Relaxed surfaces of TiCu4 (I4/m)

Miller indices refer to the conventional cell with roughly a = 5.8 Å, c = 3.7 Å. A slab's termination, or an adsorbate's site, needn't be the most stable one. Unless it was free, the lattice is the bulk crystal's, which may come from another functional.

A (121) slab (24 Cu and 6 Ti atoms), relaxed in r2SCAN:
30
Lattice="4.4877 0 0 -2.2351 6.4825 0 0 0 25.3033" pbc="T T F"
Cu 1.501 5.142 7.335
Ti 3.771 1.299 7.359
Cu 1.51 2.579 7.372
Cu -0.754 3.941 7.367
Cu -0.72 6.467 7.409
Ti 0.747 3.904 9.415
Cu 2.976 0.022 9.482
Cu 0.75 1.302 9.489
Cu 3.002 2.581 9.499
Cu -1.498 5.212 9.467
Ti 0 0.002 11.602
Cu 2.243 1.306 11.586
Cu -0.011 2.615 11.594
Cu 2.255 3.893 11.58
Cu 0.013 5.178 11.601
Cu 3.746 1.291 13.717
Ti 1.502 2.595 13.701
Cu -0.746 3.902 13.703
Cu 1.499 5.187 13.723
Cu -0.722 6.464 13.709
Cu 2.987 0.016 15.804
Cu 0.752 1.295 15.815
Cu 3.013 2.575 15.821
Cu 0.764 3.868 15.836
Ti -1.48 5.176 15.888
Cu 4.479 0.019 17.931
Ti 2.219 1.298 17.944
Cu -0.013 2.612 17.895
Cu 0.02 5.139 17.937
Cu 2.253 3.937 17.968

A (310) slab (24 Cu and 6 Ti atoms), relaxed in r2SCAN:
30
Lattice="3.6714 0 0 1.8357 9.1569 0 0 0 23.8818" pbc="T T F"
Ti 3.671 7.278 7.318
Cu 3.671 0.059 7.45
Cu 1.836 1.81 7.375
Cu 3.671 3.701 7.367
Cu 1.836 5.476 7.457
Cu 3.671 9.14 9.15
Cu 3.671 1.833 9.169
Ti 1.836 3.636 9.155
Cu 3.671 5.523 9.245
Cu 1.836 7.327 9.155
Cu 1.836 1.821 11.043
Cu 3.671 3.639 11.03
Cu 1.836 5.517 11.013
Cu 3.671 7.329 11.007
Ti 1.836 9.153 11.031
Cu 1.836 3.673 12.839
Cu 3.671 1.855 12.852
Ti 3.671 5.498 12.851
Cu 1.836 7.322 12.875
Cu 3.671 9.134 12.869
Cu 1.836 9.128 14.636
Ti 1.836 1.858 14.727
Cu 3.671 3.661 14.712
Cu 1.836 5.512 14.732
Cu 3.671 7.324 14.727
Cu 1.836 0.018 16.425
Cu 3.671 5.435 16.432
Cu 3.671 1.793 16.515
Cu 1.836 3.684 16.507
Ti 1.836 7.373 16.564

A (110) slab (16 Cu and 4 Ti atoms), relaxed in r2SCAN:
20
Lattice="3.6714 0 0 1.8357 4.0951 0 0 0 30.2614" pbc="T T F"
Cu 3.671 0.929 7.415
Cu 1.836 2.464 8.206
Ti 3.671 4.061 8.876
Cu 3.671 1.63 9.864
Cu 1.836 3.269 10.622
Cu 1.836 0.829 11.42
Cu 3.671 2.46 12.263
Ti 3.671 0.003 13.074
Cu 1.836 1.636 13.915
Cu 3.671 3.264 14.723
Cu 3.671 0.831 15.539
Cu 1.836 2.459 16.346
Ti 3.671 4.092 17.188
Cu 3.671 1.635 17.999
Cu 1.836 3.266 18.841
Cu 1.836 0.826 19.639
Cu 3.671 2.466 20.397
Ti 3.671 0.034 21.386
Cu 1.836 1.631 22.056
Cu 3.671 3.166 22.846

A (301) slab (24 Cu and 6 Ti atoms), relaxed in r2SCAN:
30
Lattice="5.7913 0 0 2.8957 6.2219 0 0 0 24.6275" pbc="T T F"
Cu 3.471 2.293 7.477
Cu 7.492 3.983 7.786
Ti 5.833 6.02 8.138
Cu 1.105 1.638 8.363
Cu 5.229 3.551 8.675
Cu 3.463 5.413 8.987
Cu 4.682 1.102 9.385
Ti 2.907 2.973 9.714
Cu 6.942 4.876 10.119
Cu 2.332 0.546 10.447
Cu 6.364 2.463 10.774
Cu 4.643 4.336 11.102
Ti 0.006 0.004 11.447
Cu 4.048 1.897 11.814
Cu 2.333 3.79 12.152
Cu 6.354 5.681 12.475
Cu 1.743 1.353 12.813
Ti 5.785 3.246 13.18
Cu 4.044 5.135 13.526
Cu 5.218 0.786 13.854
Cu 3.459 2.704 14.181
Cu 7.536 4.595 14.509
Ti 2.885 0.277 14.913
Cu 1.109 2.147 15.243
Cu 5.224 4.058 15.641
Cu 3.458 5.921 15.952
Cu 4.687 1.611 16.265
Ti 2.854 3.451 16.489
Cu 6.986 5.488 16.841
Cu 2.321 0.956 17.15

A (001) slab (24 Cu and 6 Ti atoms), relaxed in r2SCAN:
30
Lattice="5.7913 0 0 0 5.7913 0 0 0 23.8784" pbc="T T F"
Ti 0 0 7.397
Cu 2.405 1.147 7.415
Cu 4.644 2.405 7.415
Cu 1.147 3.387 7.415
Cu 3.387 4.644 7.415
Cu 4.069 0.564 9.18
Cu 0.564 1.722 9.18
Ti 2.896 2.896 9.166
Cu 5.228 4.069 9.18
Cu 1.722 5.228 9.18
Ti 0 0 11.044
Cu 2.334 1.143 11.017
Cu 4.648 2.334 11.017
Cu 1.143 3.457 11.017
Cu 3.457 4.648 11.017
Ti 2.896 2.896 12.835
Cu 4.039 0.561 12.861
Cu 0.561 1.753 12.861
Cu 5.23 4.039 12.861
Cu 1.753 5.23 12.861
Ti 0 0 14.712
Cu 2.332 1.173 14.699
Cu 4.618 2.332 14.699
Cu 1.173 3.459 14.699
Cu 3.459 4.618 14.699
Cu 4.043 0.491 16.464
Cu 0.491 1.748 16.464
Ti 2.896 2.896 16.482
Cu 5.3 4.043 16.464
Cu 1.748 5.3 16.464

A (210) slab (32 Cu and 8 Ti atoms), relaxed in r2SCAN:
40
Lattice="3.6714 0 0 0 12.9498 0 0 0 24.8096" pbc="T T F"
Cu 0 12.125 7.398
Cu 1.836 0.804 7.792
Ti 0 2.55 7.84
Cu 1.836 4.442 8.256
Cu 0 6.179 8.405
Cu 1.836 8.026 8.615
Cu 0 9.81 8.847
Ti 1.836 11.562 9.057
Cu 0 0.547 9.532
Cu 1.836 2.356 9.709
Cu 0 4.139 9.927
Cu 1.836 5.973 10.188
Ti 0 7.775 10.398
Cu 1.836 9.572 10.739
Cu 0 11.343 10.952
Cu 1.836 0.243 11.206
Cu 0 2.093 11.514
Ti 1.836 3.914 11.799
Cu 0 5.717 12.035
Cu 1.836 7.503 12.28
Cu 0 9.332 12.53
Cu 1.836 11.118 12.774
Ti 0 12.92 13.011
Cu 1.836 1.792 13.295
Cu 0 3.642 13.603
Cu 1.836 5.492 13.858
Cu 0 7.263 14.07
Ti 1.836 9.06 14.412
Cu 0 10.862 14.621
Cu 1.836 12.695 14.882
Cu 0 1.529 15.101
Cu 1.836 3.338 15.277
Ti 0 5.273 15.752
Cu 1.836 7.025 15.962
Cu 0 8.809 16.195
Cu 1.836 10.656 16.405
Cu 0 12.393 16.553
Ti 1.836 1.335 16.97
Cu 0 3.081 17.018
Cu 1.836 4.71 17.411

A (132) slab (64 Cu and 16 Ti atoms), relaxed in r2SCAN:
80
Lattice="4.4877 0 0 1.5193 21.1635 0 0 0 25.072" pbc="T T F"
Ti 0.029 0.113 7.509
Cu 2.293 1.37 7.636
Cu 5.301 11.981 7.794
Cu 4.493 2.645 7.861
Cu 3.067 13.198 8.008
Cu 2.248 3.839 8.087
Cu 5.312 14.401 8.204
Cu 4.494 5.093 8.39
Cu 3.065 15.645 8.472
Ti 2.257 6.389 8.61
Ti 5.31 16.951 8.672
Cu 4.486 7.63 8.874
Cu 3.059 18.207 8.885
Cu 2.22 8.94 9.142
Cu 5.269 19.476 9.174
Cu 4.496 10.143 9.325
Cu 3.088 20.715 9.377
Cu 3.746 0.829 9.745
Cu 2.328 11.373 9.664
Ti 1.48 2.134 9.873
Ti 4.567 12.692 10.002
Cu 3.722 3.417 10.166
Cu 2.309 13.985 10.264
Cu 1.461 4.689 10.424
Cu 4.532 15.267 10.53
Cu 3.722 5.939 10.68
Cu 2.31 16.515 10.751
Cu 1.492 7.198 10.958
Cu 4.547 17.769 11.011
Ti 3.73 8.502 11.153
Ti 2.294 19.057 11.215
Cu 1.489 9.786 11.48
Cu 4.52 20.332 11.514
Cu 0.752 0.44 11.757
Cu 3.749 11.007 11.805
Cu 2.982 1.696 11.997
Cu 1.571 12.262 12.052
Cu 0.726 2.96 12.238
Cu 3.811 13.537 12.343
Ti 2.955 4.249 12.493
Ti 1.568 14.818 12.579
Cu 0.711 5.53 12.729
Cu 3.797 16.107 12.834
Cu 2.952 6.805 13.02
Cu 1.54 17.371 13.075
Cu 0.774 8.06 13.267
Cu 3.77 18.627 13.315
Cu 3.034 9.281 13.592
Cu 1.522 19.899 13.558
Ti 2.229 0.01 13.857
Ti 0.792 10.565 13.919
Cu 4.463 1.298 14.061
Cu 3.03 11.869 14.114
Cu 2.213 2.552 14.321
Cu 5.289 13.128 14.392
Cu 4.478 3.8 14.542
Cu 3.062 14.378 14.648
Cu 2.214 5.082 14.808
Cu 5.289 15.65 14.906
Ti 4.443 6.375 15.07
Ti 3.043 16.933 15.199
Cu 5.264 18.238 15.327
Cu 2.194 7.694 15.408
Cu 4.514 8.924 15.747
Cu 2.954 19.515 15.695
Cu 2.303 10.127 15.93
Cu 5.261 20.755 15.898
Cu 1.464 0.86 16.187
Cu 4.525 11.437 16.198
Ti 3.7 2.116 16.4
Ti 2.266 12.678 16.462
Cu 1.457 3.422 16.6
Cu 4.516 13.974 16.682
Cu 3.698 4.666 16.868
Cu 2.274 15.228 16.985
Cu 1.455 5.869 17.064
Cu 4.518 16.422 17.211
Cu 3.709 7.086 17.278
Cu 2.23 17.697 17.436
Ti 4.494 18.954 17.563

A (112) slab (28 Cu and 7 Ti atoms), relaxed in r2SCAN:
35
Lattice="4.4877 0 0 0 8.1902 0 0 0 26.0905" pbc="T T F"
Cu 3.739 7.406 7.512
Cu 4.377 1.617 7.789
Ti 0.8 4.065 8.121
Cu 1.496 6.61 8.374
Cu 2.156 0.887 8.568
Cu 3.019 3.228 9.004
Cu 3.691 5.681 9.257
Ti 4.455 8.186 9.689
Cu 0.797 2.452 10.066
Cu 1.487 4.95 10.355
Cu 2.236 7.349 10.708
Cu 2.973 1.63 11.036
Ti 3.729 4.097 11.346
Cu 0.004 6.545 11.707
Cu 0.745 0.832 12.051
Cu 1.49 3.272 12.385
Cu 2.225 5.726 12.706
Ti 2.986 0 13.045
Cu 3.747 2.464 13.384
Cu 4.482 4.918 13.705
Cu 0.74 7.359 14.039
Cu 1.48 1.645 14.384
Ti 2.243 4.094 14.744
Cu 2.999 6.56 15.054
Cu 3.736 0.842 15.383
Cu 4.485 3.241 15.735
Cu 0.687 5.738 16.024
Ti 1.517 0.004 16.401
Cu 2.281 2.51 16.833
Cu 2.953 4.962 17.087
Cu 3.816 7.304 17.523
Cu 4.476 1.58 17.717
Ti 0.684 4.125 17.969
Cu 1.595 6.573 18.302
Cu 2.233 0.784 18.579

A (312) slab (32 Cu and 8 Ti atoms), relaxed in r2SCAN:
40
Lattice="4.4877 0 0 1.4842 10.5818 0 0 0 23.7931" pbc="T T F"
Cu 1.504 4.264 7.389
Cu 4.424 0.053 7.465
Cu 2.938 2.127 7.479
Cu 4.567 6.377 7.477
Ti 2.96 8.434 7.468
Cu 0.745 2.144 8.513
Ti 3.742 4.252 8.644
Cu 2.243 6.329 8.619
Cu 3.702 10.57 8.609
Cu 5.212 8.457 8.654
Ti 4.484 0.01 9.911
Cu 2.952 2.104 9.937
Cu 1.5 4.218 9.983
Cu 4.478 6.37 9.988
Cu 2.976 8.469 9.97
Cu 0.736 2.131 11.178
Cu 3.758 4.242 11.242
Cu 3.719 10.572 11.247
Ti 2.235 6.348 11.272
Cu 5.207 8.469 11.26
Cu 0.014 0.004 12.533
Ti 2.986 2.125 12.521
Cu 2.986 8.482 12.546
Cu 1.463 4.231 12.551
Cu 4.485 6.342 12.615
Cu 2.245 0.004 13.823
Cu 0.743 2.103 13.805
Cu 3.721 4.255 13.81
Cu 2.269 6.369 13.856
Ti 5.225 8.463 13.882
Cu 0.009 0.016 15.14
Ti 1.479 4.221 15.149
Cu 2.978 2.144 15.174
Cu 3.003 8.484 15.184
Cu 4.476 6.329 15.28
Ti 2.262 0.039 16.325
Cu 0.654 2.096 16.316
Cu 2.283 6.346 16.314
Cu 5.285 8.42 16.328
Cu 3.718 4.209 16.404

A (510) slab (72 Cu and 18 Ti atoms), relaxed in r2SCAN:
90
Lattice="3.6714 0 0 0 29.5302 0 0 0 24.922" pbc="T T F"
Ti 0 29.322 7.446
Cu 0 12.816 7.688
Cu 1.836 11.071 7.803
Cu 1.836 27.669 7.75
Cu 0 25.895 7.891
Cu 0 9.261 8.043
Cu 1.836 24.044 8.112
Cu 1.836 7.558 8.334
Ti 0 5.647 8.438
Cu 0 22.333 8.401
Ti 1.836 20.439 8.47
Cu 1.836 3.859 8.742
Cu 0 18.668 8.793
Cu 0 2.048 8.9
Cu 1.836 16.905 8.898
Cu 1.836 0.254 9.133
Cu 0 15.034 9.069
Cu 1.836 13.265 9.298
Cu 0 27.937 9.525
Ti 0 11.326 9.567
Ti 1.836 26.048 9.675
Cu 1.836 9.523 9.831
Cu 0 24.281 9.912
Cu 0 7.687 10.031
Cu 1.836 22.461 10.109
Cu 1.836 5.871 10.261
Cu 0 20.67 10.309
Cu 0 4.095 10.535
Cu 1.836 18.91 10.584
Ti 1.836 2.266 10.73
Ti 0 17.039 10.687
Cu 1.836 15.237 10.867
Cu 0 0.46 10.98
Cu 0 13.445 11.09
Cu 1.836 28.194 11.232
Cu 1.836 11.589 11.387
Cu 0 26.312 11.514
Cu 0 9.755 11.663
Cu 1.836 24.492 11.766
Ti 1.836 7.931 11.88
Ti 0 22.679 11.989
Cu 0 6.106 12.086
Cu 1.836 20.887 12.16
Cu 1.836 4.325 12.338
Cu 0 19.106 12.361
Cu 0 2.489 12.584
Cu 1.836 17.239 12.561
Cu 1.836 0.709 12.836
Cu 0 15.458 12.762
Ti 1.836 13.666 12.933
Ti 0 28.414 13.042
Cu 0 11.853 13.156
Cu 1.836 26.59 13.259
Cu 1.836 10.033 13.408
Cu 0 24.756 13.535
Cu 0 8.151 13.69
Cu 1.836 22.9 13.832
Cu 1.836 6.354 13.942
Cu 0 21.107 14.055
Ti 0 4.549 14.192
Ti 1.836 19.306 14.235
Cu 0 17.435 14.338
Cu 1.836 2.72 14.387
Cu 1.836 15.675 14.613
Cu 0 0.943 14.661
Cu 0 13.884 14.813
Cu 1.836 28.658 14.891
Cu 1.836 12.064 15.01
Cu 0 26.822 15.091
Ti 0 10.297 15.247
Cu 1.836 8.408 15.397
Ti 1.836 25.019 15.355
Cu 0 23.08 15.624
Cu 0 6.561 15.789
Cu 1.836 21.311 15.853
Cu 1.836 4.767 16.022
Cu 0 19.44 16.024
Cu 1.836 17.676 16.129
Cu 0 2.956 16.18
Ti 1.836 1.167 16.484
Cu 1.836 14.012 16.521
Ti 0 15.906 16.452
Cu 0 28.787 16.588
Cu 0 12.301 16.81
Cu 1.836 27.083 16.879
Cu 1.836 10.45 17.031
Cu 0 25.274 17.119
Cu 0 8.676 17.172
Cu 1.836 23.529 17.234
Ti 1.836 7.023 17.476

A (103) slab (72 Cu and 18 Ti atoms), relaxed in r2SCAN:
90
Lattice="5.7913 0 0 0 17.7577 0 0 0 25.4761" pbc="T T F"
Ti 0.05 0.113 7.576
Cu 0.59 7.687 7.712
Cu 3.42 16.703 7.744
Cu 4.089 6.596 7.907
Cu 1.15 15.485 7.957
Cu 1.789 5.527 8.169
Cu 4.639 14.454 8.152
Cu 5.309 4.39 8.346
Cu 2.374 13.257 8.383
Ti 2.852 3.107 8.528
Ti 5.769 12.048 8.589
Cu 0.511 2.184 8.806
Cu 3.354 11.007 8.832
Cu 1.158 9.756 9.026
Cu 4.038 0.94 9.056
Cu 4.627 8.818 9.097
Cu 1.767 17.664 9.302
Cu 2.421 7.598 9.416
Cu 5.245 16.445 9.552
Ti 0.005 6.491 9.72
Ti 2.886 15.306 9.76
Cu 3.48 5.268 9.937
Cu 0.553 14.131 9.985
Cu 1.171 4.161 10.239
Cu 4.054 13.007 10.225
Cu 1.701 11.896 10.449
Cu 4.616 3.056 10.451
Cu 2.326 1.918 10.724
Cu 5.217 10.746 10.675
Ti 2.909 9.624 10.914
Ti 0 0.781 10.958
Cu 0.558 8.534 11.172
Cu 3.464 17.397 11.213
Cu 4.047 7.365 11.397
Cu 1.14 16.223 11.44
Cu 1.773 6.29 11.623
Cu 4.642 15.11 11.67
Cu 5.244 5.115 11.887
Cu 2.32 13.937 11.909
Ti 2.908 4.018 12.143
Ti 5.772 12.831 12.164
Cu 0.569 2.865 12.374
Cu 3.444 11.712 12.373
Cu 4.042 1.708 12.628
Cu 1.147 10.563 12.625
Cu 1.749 0.569 12.848
Cu 4.645 9.472 12.851
Cu 2.348 8.323 13.103
Cu 5.223 17.169 13.102
Ti 0.019 7.203 13.312
Ti 2.884 16.017 13.334
Cu 3.471 6.098 13.568
Cu 0.547 14.92 13.59
Cu 1.149 4.925 13.806
Cu 4.019 13.745 13.853
Cu 4.652 3.812 14.036
Cu 1.745 12.67 14.08
Cu 2.327 2.638 14.263
Cu 5.234 11.501 14.305
Ti 0 1.496 14.518
Ti 2.883 10.411 14.562
Cu 3.465 0.359 14.752
Cu 0.575 9.288 14.801
Cu 4.09 8.139 15.027
Cu 1.176 16.979 15.025
Cu 4.62 15.873 15.237
Cu 1.738 7.028 15.251
Cu 5.238 5.904 15.491
Cu 2.311 14.767 15.539
Ti 2.905 4.729 15.716
Ti 5.786 13.544 15.756
Cu 0.547 3.59 15.924
Cu 3.371 12.436 16.06
Cu 4.024 2.371 16.174
Cu 1.753 1.337 16.42
Cu 4.633 10.279 16.45
Cu 1.164 11.217 16.379
Cu 2.438 9.028 16.644
Cu 5.28 0.093 16.67
Ti 0.023 7.987 16.887
Ti 2.939 16.928 16.948
Cu 3.417 6.778 17.093
Cu 0.482 15.645 17.131
Cu 1.152 5.581 17.324
Cu 4.002 14.508 17.307
Cu 4.642 4.55 17.519
Cu 1.703 13.439 17.569
Cu 2.372 3.332 17.732
Cu 5.202 12.348 17.764
Ti 5.742 2.164 17.9
